Relaxed surfaces of ReTa7IrNb7O40 (P1)

Miller indices refer to the conventional cell with roughly a = 9.1 Å, b = 9.1 Å, c = 12.2 Å, alpha = 89.8°, beta = 90.2°, gamma = 102.7°. A slab's termination, or an adsorbate's site, needn't be the most stable one. Unless it was free, the lattice is the bulk crystal's, which may come from another functional.

A (100) slab (2 Ir, 14 Nb, 80 O, 2 Re and 14 Ta atoms), relaxed in r2SCAN with the first 65 atoms held:
112
Lattice="9.0562 0 0 0.0685 12.2334 0 0 0 34.2769" pbc="T T F"
Ta 2.643 1.933 11.759
O 9.084 7.451 11.822
O 4.801 10.809 11.915
O 3.661 6.125 12.656
O 8.059 12.191 12.663
O 7.264 4.691 13.395
O 2.935 1.564 13.54
Ta 0.17 8.003 13.585
O 9.035 9.834 13.741
Ta 4.821 10.323 13.684
O 4.452 8.524 13.847
O 1.826 7.551 14.172
Nb 3.684 6.756 14.339
O 6.478 10.665 14.386
Nb 8.315 11.542 14.467
O 3.567 11.307 14.617
O 0.896 0.04 14.731
O 7.993 7.132 14.651
O 5.464 6.128 14.906
O 2.895 5.118 15.149
O 7.353 0.923 15.187
Nb 7.137 5.423 15.216
Nb 2.615 0.692 15.355
O 9.008 4.701 15.494
O 4.459 1.442 15.804
O 6.434 3.75 15.938
O 1.826 2.368 15.97
Ta 1.61 4.219 16.121
Ta 6.175 1.917 16.212
O 3.569 7.562 16.315
O 8.339 10.729 16.348
O 2.576 12.138 17.077
O 7.305 6.113 17.175
O 1.688 4.709 17.852
O 6.494 1.559 17.962
Nb 3.786 7.963 18.059
Ta 8.361 10.279 18.122
O 3.575 9.815 18.294
O 7.972 8.441 18.365
O 5.528 7.438 18.585
Re 7.319 6.727 18.848
O 0.953 10.625 18.778
Nb 2.846 11.535 18.886
O 2.525 7.103 19.041
O 4.475 0.066 19.139
O 7.144 11.309 19.055
O 8.934 6.124 19.293
O 6.431 5.157 19.526
O 1.815 0.903 19.595
Ir 1.622 5.447 19.678
Nb 6.185 0.696 19.807
O 3.433 4.728 19.953
O 7.963 1.466 20.233
O 5.322 2.429 20.311
O 0.883 3.714 20.32
Ta 5.096 4.25 20.481
Ta 0.662 1.936 20.624
O 7.103 7.454 20.687
O 2.82 10.812 20.78
O 1.681 6.128 21.521
O 6.078 12.194 21.528
O 5.283 4.695 22.26
O 0.954 1.568 22.405
Ta 7.246 8.007 22.449
Ta 2.84 10.326 22.549
O 1.054 10.592 7.384
O 5.532 7.481 7.594
O 0.35 6.212 8.313
Ta 1.32 10.422 9.07
Nb 5.809 7.999 9.197
O 5.551 9.956 9.36
O 3.096 11.033 9.431
O 1.02 8.593 9.549
O 7.627 7.607 9.67
Re 0.319 6.857 9.873
O 9.111 11.571 9.946
O 6.447 0.201 10.145
Nb 4.849 11.489 10.162
O 4.596 7.138 10.299
O 1.908 6.212 10.418
O 8.393 5.272 10.606
O 3.857 0.952 10.749
Ir 3.647 5.5 10.876
Nb 8.152 0.673 10.994
O 5.455 4.719 11.082
O 0.893 1.467 11.25
O 7.468 2.493 11.216
O 2.885 3.698 11.394
Ta 7.154 4.317 11.573
O 7.012 9.801 22.782
O 2.357 8.532 22.889
O 8.913 7.571 23.063
Nb 1.695 6.719 23.196
O 4.52 10.573 23.251
Nb 6.32 11.613 23.289
O 5.989 7.076 23.403
O 1.682 11.376 23.459
O 7.973 12.224 23.605
O 3.447 6.233 24.018
Nb 5.11 5.333 24.05
O 0.812 5.402 24.26
O 5.349 0.644 24.382
Nb 0.63 0.738 24.475
O 4.45 3.717 24.725
O 8.798 2.509 24.796
O 2.416 1.45 24.918
O 6.793 5.017 24.901
Ta 8.589 4.322 25.228
Ta 4.175 1.872 25.291
O 0.353 12.097 25.895
O 8.953 4.527 26.893
O 4.441 1.768 26.985

A (010) slab (2 Ir, 14 Nb, 80 O, 2 Re and 14 Ta atoms), relaxed in r2SCAN with the first 66 atoms held:
112
Lattice="9.0835 0 0 0.0102 12.2336 0 0 0 34.2366" pbc="T T F"
Nb 5.351 4.295 11.733
Ta 0.856 1.934 11.776
O 7.275 7.531 11.819
O 3.001 10.815 11.934
O 1.908 6.124 12.694
O 6.252 12.188 12.685
O 1.181 1.582 13.545
O 5.485 4.811 13.551
Ta 7.427 8 13.56
Ta 3.025 10.331 13.695
O 7.212 9.819 13.754
O 2.702 8.497 13.878
O 0.039 7.553 14.129
Nb 1.845 6.82 14.398
O 4.663 10.685 14.39
Nb 6.531 11.549 14.495
O 1.768 11.319 14.627
O 8.238 0.05 14.704
O 6.205 7.086 14.65
O 3.72 6.127 14.985
O 1.107 5.106 15.1
O 5.592 0.931 15.209
Nb 0.859 0.696 15.351
Re 5.35 5.512 15.36
O 7.192 4.785 15.547
O 2.689 1.507 15.788
O 9.077 2.4 15.904
O 4.737 3.795 15.882
Ta 8.881 4.23 16.067
Ta 4.416 1.955 16.2
O 1.708 7.531 16.288
O 6.559 10.768 16.319
O 5.432 6.106 17.036
O 0.755 12.188 17.068
O 0.01 4.672 17.813
O 4.696 1.599 17.948
Ta 1.958 8.004 18.046
Ta 6.558 10.288 18.115
O 1.762 9.853 18.234
O 6.214 8.51 18.255
O 3.63 7.512 18.497
Ir 5.427 6.773 18.826
O 8.233 10.654 18.79
Nb 0.99 11.527 18.879
O 5.302 11.316 19.022
O 0.729 7.098 19.083
O 2.683 0.079 19.153
O 7.213 6.09 19.282
O 0.066 0.906 19.589
O 4.609 5.113 19.56
Nb 8.851 5.457 19.668
Nb 4.39 0.68 19.815
O 1.721 4.651 19.981
O 6.243 1.401 20.207
O 8.204 3.686 20.3
O 3.652 2.396 20.407
Ta 7.965 1.885 20.615
Nb 3.376 4.246 20.571
O 5.3 7.482 20.657
O 1.026 10.766 20.773
O 9.016 6.075 21.532
O 4.277 12.139 21.523
O 8.289 1.533 22.383
O 3.51 4.761 22.389
Ta 5.453 7.951 22.398
Ta 1.05 10.281 22.533
O 3.926 7.766 7.264
O 8.254 10.594 7.355
Ta 3.994 7.982 8.974
Ta 8.556 10.425 9.042
O 3.686 9.872 9.422
O 1.294 11.056 9.389
O 8.301 8.656 9.521
O 5.686 7.613 9.556
O 2.744 6.755 9.796
O 7.301 11.611 9.955
O 4.655 0.194 10.14
Ir 7.448 6.932 10.056
Nb 3.004 11.455 10.147
O 0.143 6.182 10.51
O 6.505 5.267 10.739
O 2.047 0.904 10.825
Nb 1.777 5.539 10.906
Nb 6.365 0.661 11.004
O 1.145 3.685 11.212
O 3.661 4.618 11.161
O 8.21 1.464 11.311
O 5.735 2.466 11.324
O 5.21 9.745 22.764
O 0.585 8.483 22.948
O 7.137 7.481 23.004
Nb 8.988 6.705 23.213
O 2.714 10.561 23.249
Nb 4.544 11.571 23.271
O 4.213 7.031 23.413
O 8.959 11.325 23.422
O 6.204 12.158 23.635
O 1.712 6.099 23.783
O 3.635 0.66 24.313
Re 3.377 5.459 24.294
O 5.141 4.801 24.446
O 8.231 5.398 24.354
Nb 8.007 0.668 24.453
O 0.723 1.456 24.789
O 7.145 2.431 24.803
O 2.751 3.813 24.779
Ta 6.861 4.248 25.121
Ta 2.465 1.897 25.201
O 3.369 6.24 25.787
O 7.773 12.047 25.903
O 6.864 4.511 26.816
O 2.684 1.698 26.89

A (001) slab (1 Ir, 7 Nb, 40 O, 1 Re and 7 Ta atoms), relaxed in r2SCAN with the first 24 atoms held:
56
Lattice="9.0562 0 0 -1.9808 8.8649 0 0 0 28.5145" pbc="T T F"
Nb 8.247 0.699 11.891
Nb 2.777 5.119 11.9
O 3.499 0.85 12.125
O 7.076 5.287 12.125
O 2.751 7.012 12.623
O 8.27 2.58 12.705
O 6.409 0.618 12.767
O 0.884 5.01 12.809
Ta 2.772 8.781 13.109
Ta -0.763 4.354 13.155
O 3.507 4.525 13.619
O 6.985 8.838 13.598
O 4.383 0.078 14.908
O 7.903 4.596 14.993
Ta -1.879 8.68 15.429
Nb 3.717 4.29 15.47
O 1.757 0.403 15.881
O 3.5 2.546 15.871
O 5.459 4.816 15.996
O 7.035 6.918 15.981
O 7.924 0.882 16.3
O 2.457 5.272 16.331
Nb 3.616 0.569 16.676
Re 7.251 5.079 16.707
O 6.459 2.073 7.643
O 0.979 6.505 7.647
Ta 6.11 2.517 9.267
Ta 0.615 6.931 9.274
O 6.269 4.412 9.467
O 0.747 8.828 9.491
O 4.295 2.092 9.667
O -1.211 6.519 9.656
O 7.285 1.558 10.421
O 1.757 5.946 10.424
Nb 2.706 1.542 10.59
Nb 6.268 5.979 10.582
O 0.872 1.067 11.107
O 4.439 5.476 11.088
O 5.973 7.801 11.139
O 2.441 3.36 11.165
O 1.671 7.725 17.247
O 7.21 3.383 17.256
O -0.171 5.5 17.262
O 5.292 1.286 17.554
Nb 7.12 1.367 17.93
Ir 1.599 5.847 17.93
O 2.563 1.297 18.161
O 6.426 5.735 18.243
O 3.324 6.137 18.729
O 5.185 8.531 18.725
O 1.545 4.136 18.83
O 8.534 1.956 19.045
Ta 5.024 6.678 19.196
Ta 1.39 2.339 19.255
O 1.851 2.123 20.902
O 5.246 6.473 20.891

A (-112) slab (3 Ir, 21 Nb, 120 O, 3 Re and 21 Ta atoms), relaxed in r2SCAN with the first 72 atoms held:
168
Lattice="11.3423 0 0 -0.003 18.748 0 0 0 29.8342" pbc="T T F"
O 2.884 14.348 11.942
O 8.511 14.299 11.936
O 0.075 7.006 12.069
O 5.616 6.97 12.071
O 2.897 4.277 12.446
O 8.54 4.298 12.428
O 7.219 12.045 12.613
O 1.415 12.059 12.584
O 4.298 12.053 12.585
O 9.891 12.076 12.574
O 0.048 1.079 12.761
O 5.688 1.093 12.778
O 8.432 17.106 13.118
O 2.858 17.163 13.147
O 5.676 9.78 13.217
O 0.003 9.75 13.285
Ta 5.612 7.976 13.62
Nb 0.022 7.978 13.674
Nb 5.583 11.669 13.847
Ir 11.279 11.666 13.819
Ta 2.927 3.787 14.227
Ta 8.592 3.756 14.194
O 7.197 2.614 14.535
O 4.467 2.895 14.539
O 10.174 2.883 14.493
O 5.708 13.518 14.463
O 11.32 13.538 14.496
O 1.526 2.668 14.597
O 9.866 7.543 14.578
O 7.104 7.569 14.568
Nb 0.042 1.262 14.734
O 1.52 7.537 14.747
O 4.146 7.588 14.683
O 9.814 0.137 14.845
Nb 5.733 1.232 14.77
O 4.151 0.143 14.911
O 1.309 18.647 14.941
O 6.987 18.595 14.954
Nb 2.87 17.499 15.071
Nb 8.576 17.488 15.077
O 1.282 11.193 15.176
O 4.239 11.209 15.207
O 6.967 11.163 15.235
O 9.893 11.244 15.156
O 10.018 16.133 15.227
O 8.489 5.225 15.303
O 2.873 5.331 15.323
O 1.651 15.882 15.31
O 7.327 15.869 15.331
O 4.371 16.13 15.26
Ta 0.077 14.972 15.607
Ta 5.76 14.997 15.609
Re 2.843 7.065 16.093
Nb 8.394 7.065 16.051
Ta 2.731 10.769 16.172
Ta 8.492 10.792 16.191
O 2.818 8.935 16.554
O 8.534 8.984 16.56
O 5.724 1.642 16.687
O 11.265 1.606 16.69
O 2.844 17.682 17.047
O 8.543 17.661 17.065
O 1.526 6.682 17.231
O 4.198 6.712 17.193
O 7.064 6.695 17.202
O 9.947 6.689 17.204
O 5.694 14.463 17.38
O 11.334 14.477 17.396
O 2.739 11.743 17.737
O 11.325 4.416 17.836
O 8.508 11.799 17.766
O 5.653 4.386 17.903
O 11.215 12.209 7.523
O 5.75 12.217 7.68
O 2.83 9.67 7.843
O 0.128 17.585 7.779
O 8.533 9.678 7.993
O 5.77 15.116 8.442
O 11.053 15.038 8.616
Nb 5.707 13.245 9.042
Ta 11.249 13.18 8.952
Nb 11.123 16.837 9.268
Ta 2.824 9.027 9.431
Ir 5.583 16.715 9.406
O 1.302 7.835 9.592
O 4.354 7.848 9.624
Ta 8.501 9.082 9.597
O 6.984 7.909 9.771
O 10.006 7.918 9.811
O 1.468 12.843 9.935
O 4.265 5.198 10.041
O 7.074 5.235 10.04
O 9.919 5.24 10.04
O 4.17 12.889 10.008
O 5.708 18.713 10.029
O 11.198 0.019 10.114
O 1.423 5.195 10.134
O 9.788 12.722 10.073
Nb 5.657 6.621 10.219
O 7.242 12.831 10.154
O 9.316 16.702 10.182
Nb 0.006 6.631 10.254
O 3.963 16.812 10.416
O 1.55 2.53 10.492
O 4.186 2.538 10.534
O 7.201 2.569 10.525
O 9.845 2.611 10.555
Nb 2.858 4.032 10.59
Nb 8.499 4.075 10.578
O 1.152 16.413 10.632
O 2.822 10.432 10.677
O 8.499 10.532 10.832
Ta 5.698 1.5 10.958
Ta 0.002 1.577 10.971
O 6.521 16.292 11.023
Nb 2.716 12.339 11.329
Re 8.541 12.367 11.437
Ta 2.729 16.126 11.573
Ta 8.255 16.096 11.566
Nb 5.698 2.626 18.322
Ta 11.192 2.633 18.279
Ir 5.565 6.337 18.442
Nb 11.183 6.334 18.614
Ta 2.825 17.166 18.849
Ta 8.513 17.202 18.873
O 5.556 8.252 19.032
O 11.233 8.287 19.083
O 9.645 2.361 19.171
Nb 5.641 14.674 19.246
O 7.005 16.178 19.244
O 7.169 2.225 19.292
Nb 11.314 14.66 19.257
O 1.306 16.158 19.265
O 4.362 16.161 19.329
O 10.005 16.18 19.327
O 1.142 2.134 19.494
O 4.331 2.142 19.464
Nb 2.768 12.083 19.601
Nb 8.416 12.098 19.611
O 4.182 5.88 19.717
O 4.232 13.484 19.675
O 9.901 13.514 19.735
O 2.774 18.692 19.738
O 8.512 0 19.808
O 6.87 5.898 19.774
O 1.406 13.528 19.815
O 7.066 13.549 19.847
O 9.864 5.867 19.858
O 1.239 5.984 19.861
O 7.073 10.841 19.976
O 1.41 10.867 20.091
O 4.044 10.835 20.163
O 9.71 10.876 20.237
Ta 5.582 9.616 20.281
Ta 11.241 9.689 20.343
Nb 2.751 1.913 20.659
Re 8.465 1.769 20.812
Ta 8.294 5.432 20.843
Ta 2.801 5.578 20.88
O 8.359 3.531 21.301
O 2.773 3.695 21.297
O 9.886 1.336 21.624
O 7.228 1.146 21.782
O 5.733 9.008 21.876
O 11.302 9.041 21.925
O 2.771 1.072 22.137
O 8.276 6.4 22.265
O 2.895 6.617 22.265
